Relaxed structures: Cu3AsS4

In Cu3AsS4, one Cu atom in 12 (site 1 of 2) was replaced by Al or Ge. All runs used one cell of 32 atoms, in which the atoms and the lattice relaxed.

Cu3AsS4 (I-42m), relaxed in r2SCAN+D3(BJ)-ATM:
{"group": "I-42m", "cell": {"a": 5.237, "c": 10.435}, "sites": [["As", "2b", 0, 0, 0.5], ["Cu", "2a", 0, 0, 0], ["Cu", "4d", 0, 0.5, 0.25], ["S", "8i", 0.2473, 0.2473, 0.6259]]}

Al substituting for Cu (site 1 of 2) in Cu3AsS4 (I-42m), 1 in 12, relaxed in r2SCAN:
{"group": "I-4m2", "cell": {"a": 7.511, "c": 21.098}, "sites": [["Al", "2a", 0, 0, 0], ["As", "4e", 0, 0, 0.2526], ["As", "4f", 0, 0.5, 0.5036], ["Cu", "2b", 0, 0, 0.5], ["Cu", "2c", 0, 0.5, 0.25], ["Cu", "2d", 0, 0.5, 0.75], ["Cu", "16j", 0.2462, 0.2525, 0.8726], ["S", "8i", 0, 0.2333, 0.0665], ["S", "8i", 0, 0.2465, 0.81], ["S", "8i", 0, 0.2495, 0.5659], ["S", "8i", 0, 0.2521, 0.3139]]}

Al substituting for Cu (site 1 of 2) in Cu3AsS4 (I-42m), 1 in 12, relaxed in PBEsol:
{"group": "I-4m2", "cell": {"a": 7.47, "c": 20.88}, "sites": [["Al", "2a", 0, 0, 0], ["As", "4e", 0, 0, 0.2524], ["As", "4f", 0, 0.5, 0.5038], ["Cu", "2b", 0, 0, 0.5], ["Cu", "2c", 0, 0.5, 0.25], ["Cu", "2d", 0, 0.5, 0.75], ["Cu", "16j", 0.2468, 0.2528, 0.8728], ["S", "8i", 0, 0.236, 0.0673], ["S", "8i", 0, 0.2444, 0.5664], ["S", "8i", 0, 0.2513, 0.8114], ["S", "8i", 0, 0.2565, 0.3145]]}

Al substituting for Cu (site 1 of 2) in Cu3AsS4 (I-42m), 1 in 12, relaxed in HSE06:
{"group": "I-4m2", "cell": {"a": 7.562, "c": 21.129}, "sites": [["Al", "2a", 0, 0, 0], ["As", "4e", 0, 0, 0.2528], ["As", "4f", 0, 0.5, 0.5022], ["Cu", "2b", 0, 0, 0.5], ["Cu", "2c", 0, 0.5, 0.25], ["Cu", "2d", 0, 0.5, 0.75], ["Cu", "16j", 0.2442, 0.2518, 0.873], ["S", "8i", 0, 0.2351, 0.0646], ["S", "8i", 0, 0.2388, 0.8081], ["S", "8i", 0, 0.2424, 0.3129], ["S", "8i", 0, 0.2578, 0.5643]]}

Ge substituting for Cu (site 1 of 2) in Cu3AsS4 (I-42m), 1 in 12, relaxed in r2SCAN:
{"group": "I-4m2", "cell": {"a": 7.569, "c": 20.985}, "sites": [["As", "4e", 0, 0, 0.2542], ["As", "4f", 0, 0.5, 0.5054], ["Cu", "2b", 0, 0, 0.5], ["Cu", "2c", 0, 0.5, 0.25], ["Cu", "2d", 0, 0.5, 0.75], ["Cu", "16j", 0.2446, 0.2521, 0.8718], ["Ge", "2a", 0, 0, 0], ["S", "8i", 0, 0.2269, 0.0674], ["S", "8i", 0, 0.2452, 0.8088], ["S", "8i", 0, 0.2491, 0.5669], ["S", "8i", 0, 0.2559, 0.3149]]}

Ge substituting for Cu (site 1 of 2) in Cu3AsS4 (I-42m), 1 in 12, relaxed in PBEsol:
{"group": "I-4m2", "cell": {"a": 7.518, "c": 20.791}, "sites": [["As", "4e", 0, 0, 0.2542], ["As", "4f", 0, 0.5, 0.5055], ["Cu", "2b", 0, 0, 0.5], ["Cu", "2c", 0, 0.5, 0.25], ["Cu", "2d", 0, 0.5, 0.75], ["Cu", "16j", 0.2452, 0.2521, 0.8722], ["Ge", "2a", 0, 0, 0], ["S", "8i", 0, 0.231, 0.0682], ["S", "8i", 0, 0.2439, 0.5671], ["S", "8i", 0, 0.25, 0.8103], ["S", "8i", 0, 0.2608, 0.3156]]}

Ge substituting for Cu (site 1 of 2) in Cu3AsS4 (I-42m), 1 in 12, relaxed in r2SCAN+D3(BJ)-ATM:
{"group": "I-4m2", "cell": {"a": 7.54, "c": 20.871}, "sites": [["As", "4e", 0, 0, 0.2543], ["As", "4f", 0, 0.5, 0.5049], ["Cu", "2b", 0, 0, 0.5], ["Cu", "2c", 0, 0.5, 0.25], ["Cu", "2d", 0, 0.5, 0.75], ["Cu", "16j", 0.2446, 0.2522, 0.8719], ["Ge", "2a", 0, 0, 0], ["S", "8i", 0, 0.2272, 0.0675], ["S", "8i", 0, 0.2455, 0.8089], ["S", "8i", 0, 0.2488, 0.5667], ["S", "8i", 0, 0.2561, 0.315]]}

Ge substituting for Cu (site 1 of 2) in Cu3AsS4 (I-42m), 1 in 12, relaxed in HSE06:
{"group": "I-4m2", "cell": {"a": 7.652, "c": 20.889}, "sites": [["As", "4e", 0, 0, 0.2544], ["As", "4f", 0, 0.5, 0.5022], ["Cu", "2b", 0, 0, 0.5], ["Cu", "2c", 0, 0.5, 0.25], ["Cu", "2d", 0, 0.5, 0.75], ["Cu", "16j", 0.2419, 0.2526, 0.8723], ["Ge", "2a", 0, 0, 0], ["S", "8i", 0, 0.2266, 0.065], ["S", "8i", 0, 0.2365, 0.8066], ["S", "8i", 0, 0.2435, 0.314], ["S", "8i", 0, 0.2594, 0.565]]}

Ge substituting for Cu (site 1 of 2) in Cu3AsS4 (I-42m), 1 in 12, relaxed in HSE12s:
{"group": "I-4m2", "cell": {"a": 7.697, "c": 20.798}, "sites": [["As", "4e", 0, 0, 0.2546], ["As", "4f", 0, 0.5, 0.5007], ["Cu", "2b", 0, 0, 0.5], ["Cu", "2c", 0, 0.5, 0.25], ["Cu", "2d", 0, 0.5, 0.75], ["Cu", "16j", 0.2408, 0.2526, 0.8727], ["Ge", "2a", 0, 0, 0], ["S", "8i", 0, 0.2268, 0.0638], ["S", "8i", 0, 0.2337, 0.8059], ["S", "8i", 0, 0.2394, 0.3141], ["S", "8i", 0, 0.2645, 0.5639]]}
